Relaxed surfaces of KAl7Si2F30 (C2/c)

Miller indices refer to the conventional cell with roughly a = 8.8 Å, b = 4.8 Å, c = 41.9 Å, beta = 89.7°. A slab's termination, or an adsorbate's site, needn't be the most stable one. Unless it was free, the lattice is the bulk crystal's, which may come from another functional.

A (001) slab (28 Al, 120 F, 4 K and 8 Si atoms), relaxed in r2SCAN with the first 130 atoms held:
160
Lattice="5.0006 0 0 -0.3404 8.4557 0 0 0 57.259" pbc="T T F"
Al 2.413 4.191 12.191
Al -0.258 8.419 12.191
F -0.009 1.632 12.836
F 2.322 5.86 12.836
F 3.871 3.88 13.198
F 1.2 8.108 13.198
F 1.381 3.623 13.556
F 3.711 7.851 13.556
Al -0.088 2.804 14.198
Al 2.242 7.032 14.198
F 3.445 1.983 14.837
F 0.775 6.211 14.837
F 0.946 1.721 15.201
F 3.276 5.949 15.201
F 4.835 3.975 15.564
F 2.165 8.202 15.564
Al 2.414 1.426 16.202
Al 4.744 5.654 16.202
F 2.322 3.107 16.837
F 4.652 7.335 16.837
F 3.882 1.133 17.204
F 1.211 5.361 17.204
F 1.383 0.868 17.569
F 3.713 5.096 17.569
Al 4.914 0.048 18.205
Al 2.243 4.276 18.205
F 0.774 3.456 18.84
F 3.104 7.684 18.84
F 3.276 3.191 19.205
F 0.605 7.418 19.205
F 4.836 1.217 19.572
F 2.165 5.445 19.572
Al 4.744 2.897 20.207
Al 2.073 7.125 20.207
F 2.322 0.349 20.845
F 4.652 4.577 20.845
F 1.211 2.602 21.209
F 3.541 6.83 21.209
F 3.712 2.341 21.573
F 1.042 6.568 21.573
Al 2.245 1.52 22.211
Al 4.575 5.747 22.211
F 0.776 0.7 22.853
F 3.106 4.928 22.853
F 3.287 0.444 23.211
F 0.616 4.671 23.211
F 2.165 2.691 23.573
F 4.495 6.919 23.573
Al 4.745 0.132 24.218
Al 2.074 4.36 24.218
F 4.665 1.866 24.814
F 1.995 6.094 24.814
F 3.609 4.049 25.166
F 0.938 8.276 25.166
F 0.979 3.768 25.553
F 3.309 7.996 25.553
Si 4.527 2.943 26.247
Si 1.856 7.171 26.247
F 3.12 2.25 26.633
F 0.45 6.478 26.633
F 0.48 1.912 27.057
F 2.81 6.14 27.057
F 4.511 4.059 27.426
F 1.841 8.287 27.426
K 2.012 3.958 28.63
K 4.342 8.186 28.63
F 3.433 1.897 29.833
F 0.763 6.125 29.833
F 1.1 1.57 30.202
F 3.43 5.798 30.202
F -0.024 3.983 30.626
F 2.306 8.211 30.626
Si 2.482 1.314 31.012
Si -0.189 5.542 31.012
F 2.403 2.983 31.706
F -0.268 7.211 31.706
F 3.906 1.129 32.093
F 1.236 5.356 32.093
F 1.497 0.856 32.445
F 3.827 5.084 32.445
Al 2.318 4.225 33.041
Al 4.649 8.453 33.041
F 0.859 3.411 33.686
F 3.189 7.639 33.686
F 3.36 3.159 34.048
F 0.69 7.387 34.048
F 4.919 1.173 34.406
F 2.248 5.401 34.406
Al 4.827 2.852 35.048
Al 2.156 7.08 35.048
F 2.407 0.304 35.686
F 4.737 4.532 35.686
F 1.294 2.557 36.05
F 3.624 6.784 36.05
F 3.796 2.293 36.414
F 1.125 6.521 36.414
Al 2.327 1.473 37.052
Al 4.657 5.701 37.052
F 0.857 0.653 37.687
F 3.187 4.881 37.687
F 3.359 0.389 38.054
F 0.688 4.617 38.054
F 2.248 2.643 38.419
F 4.579 6.871 38.419
Al 4.827 0.095 39.054
Al 2.157 4.323 39.054
F 4.736 1.776 39.69
F 2.065 6.004 39.69
F 3.625 4.03 40.055
F 0.955 8.258 40.055
F 1.127 3.765 40.422
F 3.457 7.993 40.422
Al 4.658 2.946 41.057
Al 1.987 7.173 41.057
F 3.189 2.126 41.695
F 0.518 6.354 41.695
F 0.69 1.862 42.058
F 3.02 6.09 42.058
F 4.577 4.115 42.422
F 1.907 8.343 42.422
Al 2.157 1.566 43.061
Al 4.488 5.794 43.061
F 2.066 3.245 43.703
F 4.396 7.473 43.703
F 3.624 1.26 44.061
F 0.953 5.488 44.061
F 1.125 1.008 44.423
F 3.455 5.236 44.423
Al 4.666 0.194 45.068
Al 1.995 4.422 45.068
K 2.556 4.46 8.249
F 2.647 0.243 8.958
F 0.037 4.52 8.977
F 1.588 2.37 9.349
F 3.995 6.602 9.344
F 3.94 2.158 9.726
F 1.38 6.327 9.797
Si 2.598 1.345 10.113
Si -0.026 5.642 10.186
F 3.516 4.773 10.845
F 1.197 0.528 10.874
F 3.576 0.302 11.219
F 0.879 4.521 11.237
F 2.459 2.479 11.582
F -0.192 6.676 11.602
F 0.5 3.545 45.66
F 2.826 7.764 45.658
F 3.09 3.305 46.01
F 0.418 7.538 46.041
F 4.559 1.415 46.404
F 1.899 5.665 46.403
Si 4.49 3.17 47.103
Si 1.861 7.284 47.096
F 4.382 4.724 47.436
F 2.092 0.41 47.503
F 0.847 2.812 47.91
F 3.25 7.045 47.896
F 3.525 2.579 48.269
F 0.905 6.784 48.306
K 4.912 0.497 48.991

A (010) slab (70 Al, 300 F, 10 K and 20 Si atoms), relaxed in r2SCAN with the first 142 atoms held:
400
Lattice="8.7591 0 0 -0.1978 41.699 0 0 0 28.1593" pbc="T T F"
F 4.283 3.004 12.116
F 1.305 6.961 12.126
F 7.355 13.888 12.126
F 4.377 17.845 12.116
F 1.329 21.85 12.118
F 7.044 25.856 12.105
K -0.148 31.274 12.055
F 1.418 36.693 12.105
F 7.133 40.698 12.118
F 3.877 29.702 12.174
F 4.585 32.847 12.174
F 2.091 9.221 12.571
F 6.57 11.628 12.571
F 3.185 27.459 12.607
F 5.277 35.089 12.607
F 3.488 0.635 12.652
F 8.126 1.368 12.652
F 0.44 4.648 12.654
F 5.076 5.368 12.654
F 6.125 8.429 12.729
F 2.535 12.421 12.729
F 3.584 15.481 12.654
F 8.22 16.201 12.654
F 0.534 19.482 12.652
F 5.172 20.214 12.652
F 6.245 23.49 12.653
F 2.121 24.218 12.652
F 7.798 28.197 12.721
F 0.665 34.351 12.721
F 6.341 38.331 12.652
F 2.217 39.058 12.653
F 3.517 7.348 13.024
F 5.143 13.502 13.024
F 1.647 29.278 13.017
F 6.816 33.27 13.017
F 1.964 2.641 13.092
F 6.6 3.368 13.094
F 7.664 6.61 13.138
F 0.996 14.24 13.138
F 2.06 17.481 13.094
F 6.696 18.209 13.092
F 7.769 21.485 13.093
F 3.648 22.217 13.094
F 4.721 25.498 13.092
F 0.597 26.218 13.091
F 7.865 36.331 13.091
F 3.741 37.051 13.092
F 4.815 40.331 13.094
F 0.693 41.064 13.093
F 6.371 30.071 13.175
F 2.091 32.478 13.175
F 5.807 1.001 13.628
F 2.764 5.006 13.641
F 8.356 8.852 13.572
F 0.305 11.997 13.572
F 5.897 15.843 13.641
F 2.853 19.849 13.628
F 8.563 23.854 13.63
F 5.586 27.811 13.619
F 2.876 34.738 13.619
F -0.101 38.695 13.63
K 4.33 10.425 13.69
Si 7.022 8.042 14.015
Si 1.638 12.807 14.015
Al 4.38 0 14.08
Al 7.235 2.003 14.079
Al 1.331 4.006 14.08
Al 4.191 6.013 14.072
Al 4.47 14.836 14.072
Al 7.329 16.843 14.08
Al 1.425 18.847 14.079
Al 4.281 20.85 14.08
Al 7.136 22.852 14.08
Al 1.232 24.856 14.079
Al 4.092 26.863 14.088
Si 6.923 28.892 14.145
Si 1.539 33.657 14.145
Al 4.371 35.686 14.088
Al 7.23 37.693 14.079
Al 1.327 39.696 14.08
F 8.662 3.004 14.529
F 5.685 6.961 14.54
F 2.975 13.888 14.54
F -0.002 17.845 14.529
F 5.708 21.85 14.532
F 2.665 25.856 14.518
K 4.231 31.274 14.469
F 5.798 36.693 14.518
F 2.754 40.698 14.532
F 8.257 29.702 14.587
F 0.206 32.847 14.587
F 6.47 9.221 14.985
F 2.19 11.628 14.985
F 7.565 27.459 15.021
F 0.897 35.089 15.021
F 7.868 0.635 15.066
F 3.747 1.368 15.066
F 4.82 4.648 15.068
F 0.696 5.368 15.068
F 1.745 8.429 15.143
F 6.915 12.421 15.143
F 7.964 15.481 15.068
F 3.84 16.201 15.068
F 4.914 19.482 15.066
F 0.792 20.214 15.066
F 1.865 23.49 15.067
F 6.501 24.218 15.065
F 3.418 28.197 15.135
F 5.044 34.351 15.135
F 1.961 38.331 15.065
F 6.597 39.058 15.067
F 7.897 7.348 15.438
F 0.763 13.502 15.438
F 6.026 29.278 15.43
F 2.436 33.27 15.43
F 6.344 2.641 15.506
F 2.22 3.368 15.508
F 6.44 17.481 15.508
F 2.316 18.209 15.506
F 3.389 21.485 15.507
F 8.027 22.217 15.508
F 0.342 25.498 15.505
F 4.977 26.218 15.505
F 3.485 36.331 15.505
F 8.121 37.051 15.505
F 0.435 40.331 15.508
F 5.073 41.064 15.507
F 3.284 6.61 15.552
F 5.376 14.24 15.552
F 1.992 30.071 15.589
F 6.471 32.478 15.589
F 1.428 1.001 16.041
F 3.976 8.852 15.986
F 4.684 11.997 15.986
F 7.232 19.849 16.041
F 4.184 23.854 16.044
F 1.206 27.811 16.033
F 7.256 34.738 16.033
F 4.278 38.695 16.044
F 7.143 5.006 16.055
K -0.049 10.425 16.104
F 1.517 15.843 16.055
F 7.423 2.491 7.698
F 1.237 18.358 7.698
F 6.13 8.395 7.829
F 2.53 12.455 7.829
F 1.339 25.484 7.816
F 7.124 37.065 7.816
F 5.158 5.515 7.918
F 3.502 15.335 7.918
F 7.054 22.03 7.872
F 7.573 28.095 7.931
F 0.89 34.454 7.931
F 1.408 40.519 7.872
F 4.463 27.049 7.986
F 3.999 35.5 7.986
F 1.607 2.899 8.076
F 7.053 17.95 8.076
F 4.089 21.943 8.092
F 4.373 40.606 8.092
F 6.459 30.234 8.279
F 2.003 32.314 8.279
F 8.072 7.053 8.367
F 0.588 13.796 8.367
F 3.595 7.609 8.494
F 5.065 13.24 8.494
K 4.33 10.425 8.633
F 2.619 5.11 8.786
F 6.041 15.739 8.786
F 5.774 1.013 8.88
F 2.886 19.837 8.88
F 8.473 23.833 8.88
F -0.011 38.716 8.88
Al 4.096 6.1 9.063
Si 6.964 7.886 9.093
Si 1.696 12.964 9.093
Al 4.564 14.75 9.063
Si 7.081 28.994 9.107
Si 1.382 33.555 9.107
Al 7.233 2.046 9.26
Al 1.363 3.965 9.311
Al 7.297 16.884 9.311
Al 1.427 18.803 9.26
Al 4.24 20.883 9.349
Al 7.08 22.757 9.339
Al 1.141 24.772 9.283
Al 7.322 37.777 9.283
Al 1.382 39.791 9.339
Al 4.222 41.666 9.349
Al 3.96 26.83 9.509
Al 4.503 35.719 9.509
K 4.231 31.274 9.593
F 7.231 9.351 9.662
F 1.43 11.498 9.662
F 2.694 25.74 9.827
F 5.768 36.808 9.827
F 8.609 3.067 9.854
F 5.768 7.116 9.862
F 2.892 13.734 9.862
F 0.051 17.782 9.854
F 5.691 28.69 9.857
F 8.138 29.837 9.933
F 0.325 32.712 9.933
F 2.772 33.858 9.857
F 5.704 21.806 9.987
F 2.758 40.743 9.987
F 7.906 0.656 10.176
F 3.686 1.375 10.159
F 0.631 5.356 10.17
F 8.03 15.494 10.17
F 4.974 19.474 10.159
F 0.754 20.193 10.176
F 1.889 23.442 10.162
F 6.406 24.2 10.167
F 7.672 27.538 10.244
F 0.79 35.01 10.244
F 2.056 38.349 10.167
F 6.574 39.106 10.162
F 4.73 4.762 10.274
F 1.687 8.518 10.315
F 6.973 12.332 10.315
F 3.93 16.087 10.274
F 3.328 28.234 10.29
F 5.134 34.314 10.29
F 6.262 2.737 10.571
F 2.398 18.113 10.571
F 0.332 25.541 10.638
F 5.071 26.219 10.648
F 3.391 36.33 10.648
F 8.131 37.007 10.638
F 2.256 3.381 10.711
F 7.938 7.396 10.719
F 0.722 13.454 10.719
F 6.404 17.469 10.711
F 3.338 21.483 10.735
F 8.079 22.178 10.666
F 0.384 40.371 10.666
F 5.124 41.066 10.735
F 3.233 6.652 10.774
F 5.427 14.197 10.774
F 1.993 30.09 10.762
F 6.47 32.459 10.762
F 1.426 1.013 11.232
F 7.133 5.027 11.237
F 3.966 8.912 11.156
F 4.695 11.937 11.156
F 1.527 15.823 11.237
F 7.234 19.836 11.232
F 4.162 23.883 11.23
F 1.227 27.824 11.224
F 7.235 34.725 11.224
F 4.301 38.665 11.23
Si 2.635 8.054 11.539
K -0.049 10.425 11.475
Si 6.025 12.796 11.539
Al 5.67 4.075 11.605
Al 8.579 6.031 11.624
Al 0.081 14.819 11.624
Al 2.99 16.775 11.605
Al 8.753 0.039 11.663
Al 2.867 2.012 11.656
Al 5.793 18.838 11.656
Al -0.093 20.81 11.663
Al 2.746 22.852 11.685
Al 5.625 24.825 11.691
Al 8.462 26.879 11.689
Al 0 35.67 11.689
Al 2.838 37.724 11.691
Al 5.717 39.697 11.685
Si 2.524 28.902 11.761
Si 5.939 33.647 11.761
Si 2.623 8.052 16.398
Si 6.038 12.798 16.398
Al 2.845 2.002 16.474
Al 5.724 3.975 16.468
Al 8.561 6.029 16.47
Al 0.099 14.82 16.47
Al 2.937 16.874 16.468
Al 5.816 18.847 16.474
Al 8.654 20.889 16.496
Al 2.768 22.861 16.504
Al 8.48 26.88 16.535
Al -0.018 35.669 16.535
Al 5.694 39.687 16.504
Al -0.192 41.66 16.496
Al 5.571 24.924 16.554
Si 2.536 28.903 16.62
Si 5.926 33.645 16.62
Al 2.891 37.624 16.554
K -0.148 31.274 16.684
F 4.26 3.034 16.929
F 1.326 6.974 16.935
F 7.334 13.875 16.935
F 4.4 17.816 16.929
F 1.327 21.863 16.928
F 7.034 25.876 16.923
F 1.428 36.672 16.923
F 7.135 40.686 16.928
F 3.867 29.762 17.003
F 4.596 32.787 17.003
F 3.437 0.633 17.424
F 2.092 9.24 17.397
F 6.569 11.609 17.397
F 5.223 20.216 17.424
F 2.157 24.23 17.448
F 3.134 27.502 17.385
F 7.839 28.245 17.441
F 0.623 34.303 17.441
F 5.328 35.047 17.385
F 6.305 38.319 17.448
F 8.178 1.328 17.493
F 0.431 4.692 17.521
F 5.17 5.369 17.511
F 3.49 15.48 17.511
F 8.229 16.158 17.521
F 0.483 19.521 17.493
F 6.163 23.586 17.589
F 2.3 38.962 17.589
F 1.588 29.367 17.844
F 6.874 33.181 17.844
F 7.771 6.689 17.916
F 3.427 7.385 17.869
F 5.233 13.465 17.869
F 0.889 14.161 17.916
F 4.631 25.612 17.885
F 3.831 36.937 17.885
F 1.988 2.593 17.997
F 6.505 3.35 17.992
F 2.155 17.499 17.992
F 6.672 18.257 17.997
F 7.807 21.506 17.983
F 3.587 22.225 18
F 0.532 26.205 17.989
F 7.931 36.343 17.989
F 4.875 40.324 18
F 0.655 41.043 17.983
F 5.803 0.956 18.172
F 8.237 8.987 18.226
F 0.424 11.862 18.226
F 2.857 19.894 18.172
F 2.793 4.891 18.333
F 5.79 7.841 18.303
F 2.871 13.009 18.303
F 5.867 15.959 18.333
F 8.51 23.917 18.305
F 5.669 27.965 18.298
F 2.793 34.583 18.298
F -0.048 38.632 18.305
F 7.132 30.201 18.498
F 1.331 32.348 18.498
K 4.33 10.425 18.566
Al 4.059 5.98 18.65
Al 4.602 14.869 18.65
Al 4.339 0.033 18.81
Al 7.179 1.908 18.82
Al 1.481 18.942 18.82
Al 4.321 20.816 18.81
Al 1.264 24.815 18.848
Al 7.199 37.734 18.848
Al 1.24 3.922 18.876
Al 7.421 16.927 18.876
Al 7.134 22.896 18.899
Al 1.328 39.653 18.899
Si 7.179 8.144 19.052
Si 1.481 12.705 19.052
Al 3.997 26.949 19.096
Si 6.865 28.735 19.067
Si 1.597 33.813 19.067
Al 4.465 35.599 19.096
F 8.572 2.983 19.279
F 0.088 17.866 19.279
F 5.675 21.862 19.279
F 2.787 40.686 19.279
F 2.521 25.96 19.373
F 5.942 36.589 19.373
K 4.231 31.274 19.526
F 3.497 28.459 19.666
F 4.966 34.09 19.666
F 7.973 27.903 19.792
F 0.489 34.646 19.792
F 6.558 9.385 19.881
F 2.102 11.465 19.881
F 4.188 1.093 20.068
F 4.472 19.756 20.068
F 1.509 23.749 20.083
F 6.954 38.8 20.083
F 4.562 6.199 20.173
F 7.672 7.245 20.228
F 0.989 13.604 20.228
F 4.098 14.65 20.173
F 5.059 26.364 20.241
F 3.403 36.184 20.241
F 7.153 1.18 20.288
F 1.438 4.634 20.343
F 7.223 16.215 20.343
F 1.507 19.669 20.288
F 6.031 29.244 20.33
F 2.431 33.304 20.33
F 7.324 23.341 20.461
F 1.139 39.208 20.461

A (10-1) slab (42 Al, 180 F, 6 K and 12 Si atoms), relaxed in r2SCAN with the first 92 atoms held:
240
Lattice="4.8274 0 0 0 42.6501 0 0 0 28.4056" pbc="T T F"
F 3.4 3.746 11.922
F 1.426 16.873 11.925
F 3.842 25.072 11.922
F 0.988 38.198 11.925
F 0.508 12.585 11.983
F 1.906 33.91 11.983
F 1.953 7.451 12.062
F 2.866 20.647 12.124
F 0.46 28.777 12.062
F 4.376 41.972 12.124
F 0.987 3.089 12.325
F 3.839 16.223 12.326
F 1.426 24.414 12.325
F 3.402 37.548 12.326
Al 4.827 4.557 12.657
K 2.803 11.122 12.659
Al 4.827 17.688 12.661
Al 2.414 25.882 12.657
K 4.438 32.447 12.659
Al 2.414 39.013 12.661
F 3.839 6.022 12.992
F 0.987 19.156 12.993
F 3.402 27.347 12.992
F 1.426 40.481 12.993
F 2.866 1.598 13.194
F 4.376 22.923 13.194
F 0.508 9.659 13.335
F 1.953 14.793 13.256
F 1.906 30.985 13.335
F 0.46 36.118 13.256
F 1.426 5.372 13.393
F 3.4 18.498 13.396
F 0.988 26.697 13.393
F 3.842 39.823 13.396
Al 2.422 6.839 13.722
Al 2.414 19.967 13.73
Al 4.819 28.164 13.722
Al 0 41.292 13.73
F 3.765 13.451 13.995
F 3.477 34.776 13.995
F 0.986 0.111 14.062
F 3.469 8.285 14.1
F 1.427 21.436 14.062
F 3.772 29.61 14.1
F 4.378 3.877 14.264
F 0.439 17.011 14.271
F 2.863 25.202 14.264
F 1.975 38.336 14.271
F 0.941 7.612 14.483
F 1.509 12.748 14.499
F 3.842 20.775 14.468
F 1.472 28.937 14.483
F 0.905 34.073 14.499
F 3.4 42.1 14.468
Al 2.414 0.92 14.8
Si 0.065 9.148 14.809
Si 2.479 14.017 14.791
Al 0 22.245 14.8
Si 2.349 30.473 14.809
Si 4.762 35.342 14.791
F 1.428 2.39 15.132
F 3.923 10.416 15.101
F 3.355 15.553 15.117
F 0.986 23.715 15.132
F 3.319 31.741 15.101
F 3.886 36.878 15.117
F 2.852 6.154 15.329
F 1.964 19.287 15.336
F 4.389 27.479 15.329
F 0.45 40.613 15.336
F 3.841 1.728 15.538
F 1.055 14.88 15.5
F 3.4 23.053 15.538
F 1.358 36.205 15.5
F 1.351 9.714 15.605
F 1.063 31.039 15.605
Al 0 3.198 15.87
Al 0.008 16.326 15.878
Al 2.413 24.523 15.87
Al 2.406 37.651 15.878
F 0.986 4.666 16.204
F 3.839 17.793 16.207
F 1.428 25.991 16.204
F 3.402 39.118 16.207
F 4.367 8.371 16.344
F 2.921 13.505 16.265
F 2.874 29.696 16.344
F 4.32 34.83 16.265
F 1.962 0.241 16.406
F 0.452 21.566 16.406
F 3.401 4.009 16.607
F 3.84 25.334 16.607
F 4.81 24.353 7.081
F 2.253 2.279 7.205
F 2.297 16.06 7.231
F 0.059 37.417 7.178
F 0.66 19.326 7.886
F 2.837 28.01 7.936
F 1.922 40.971 7.865
F 0.326 6.45 8.443
Al 1.294 2.445 8.501
K 0.217 10.415 8.466
Al 4.808 25.045 8.538
F 0.159 3.725 8.573
Al 2.29 16.92 8.61
Al 0.081 38.207 8.59
F 3.313 18.265 8.714
F 0.952 26.453 8.677
K 2.131 31.381 8.662
F 3.946 39.616 8.689
F 2.787 4.799 8.751
F 0.511 0.97 8.96
F 2.962 8.647 9.008
F 1.891 22.044 8.989
F 4.409 30.049 9.009
F 4.377 13.779 9.111
F 3.304 25.703 9.053
F 1.597 38.787 9.125
F 2.884 35.177 9.152
Al 4.294 5.307 9.256
F 0.778 17.31 9.28
Al 0.017 19.081 9.413
Al 2.42 27.299 9.391
Al 2.449 40.451 9.365
F 1.076 33.718 9.721
F 3.462 41.931 9.724
F 1.334 12.342 9.754
F 3.87 20.522 9.764
F 1.364 28.724 9.877
F 2.048 2.793 10
F 2.882 16.007 9.969
F 0.467 24.233 9.959
F 4.362 37.366 9.975
F 0.989 8.486 10.246
F 3.939 27.984 10.239
F 1.012 41.222 10.188
F 3.197 6.659 10.275
F 3.899 11.73 10.293
F 1.449 19.758 10.278
F 3.341 33.067 10.271
Al 2.385 21.307 10.415
Al 0.029 -0.002 10.54
Si 2.514 8.12 10.489
Si 0.044 13.089 10.492
Si 4.765 29.517 10.522
Si 2.365 34.385 10.469
F 0.997 14.588 10.835
F 3.902 1.488 10.908
F 0.255 5.095 10.85
F 3.409 22.804 10.865
F 0.847 30.829 10.866
F 1.415 35.942 10.852
F 1.992 26.572 11.019
F 2.87 39.747 11.021
F 4.34 18.374 11.066
F 3.434 30.09 11.243
F 1.466 0.778 11.3
F 3.443 9.105 11.289
F 3.459 13.918 11.315
F 3.793 35.243 11.345
F 1 22.105 11.351
Al 2.431 15.375 11.613
Al 0.004 23.53 11.585
Al 4.811 36.671 11.619
Al 2.441 2.244 11.654
F 0.987 38.482 16.633
F 1.416 17.152 16.655
K 2.015 33.529 16.827
Al 2.422 18.617 16.904
Al 0.015 26.828 16.891
Al 4.811 39.997 16.931
Al 2.401 5.444 16.999
F 3.395 20.109 17.221
F 1.027 28.222 17.243
F 3.807 41.43 17.208
K 2.935 10.943 17.363
F 0.455 2.564 17.467
F 4.337 15.642 17.535
F 1.925 23.96 17.525
F 2.9 36.984 17.525
F 3.87 6.154 17.69
F 1.012 19.407 17.709
F 3.448 27.549 17.677
F 1.377 40.778 17.689
F 1.386 6.648 17.862
Al 4.823 20.822 18.034
F 3.943 32.12 17.985
Al 2.447 29.011 18.063
Al 2.43 42.208 18.137
F 1.469 14.545 18.272
F 3.953 22.523 18.271
F 1.331 30.521 18.311
F 0.988 35.829 18.297
F 3.436 1.066 18.419
F 2.059 4.391 18.434
F 2.919 17.989 18.559
F 0.432 26.042 18.602
F 3.931 29.889 18.62
F 4.338 39.322 18.569
F 4.102 13.471 18.74
F 0.976 0.456 18.842
F 1.553 21.676 18.762
F 3.195 34.921 18.808
Al 2.465 23.103 18.911
Al 0.038 1.942 19.039
Si 0.076 14.817 19.003
Si 0.072 31.375 19.013
Al 0.018 6.505 19.131
Si 2.334 36.238 19.08
F 1.066 32.626 19.214
F 0.793 16.677 19.343
F 1.605 37.967 19.317
F 1.105 10.563 19.359
F 4.703 8.103 19.546
F 4.304 20.469 19.592
F 2.015 28.391 19.565
F 2.88 41.508 19.597
F 3.775 3.13 19.712
F 3.421 15.64 19.714
F 3.457 24.388 19.764
F 3.806 37.069 19.756
Al 2.383 17.002 19.873
Al 0.046 38.419 19.917
F 1.288 2.692 20.003
F 3.502 5.71 20.024
F 1.172 23.839 19.973
Al 0.125 25.228 20.056
Al 2.375 4.274 20.218
F 1.033 5.559 20.211
F 0.569 14.599 20.51
F 4.528 31.134 20.512
F 3.752 10.455 20.644
F 1.836 35.973 20.575
Si 0.482 10.481 20.806
F 2.498 17.729 21.317
F 0.05 39.065 21.395
F 0.862 11.811 21.529
F 0.165 25.951 21.494
F 1.041 9.301 21.641
F 2.504 4.061 21.847
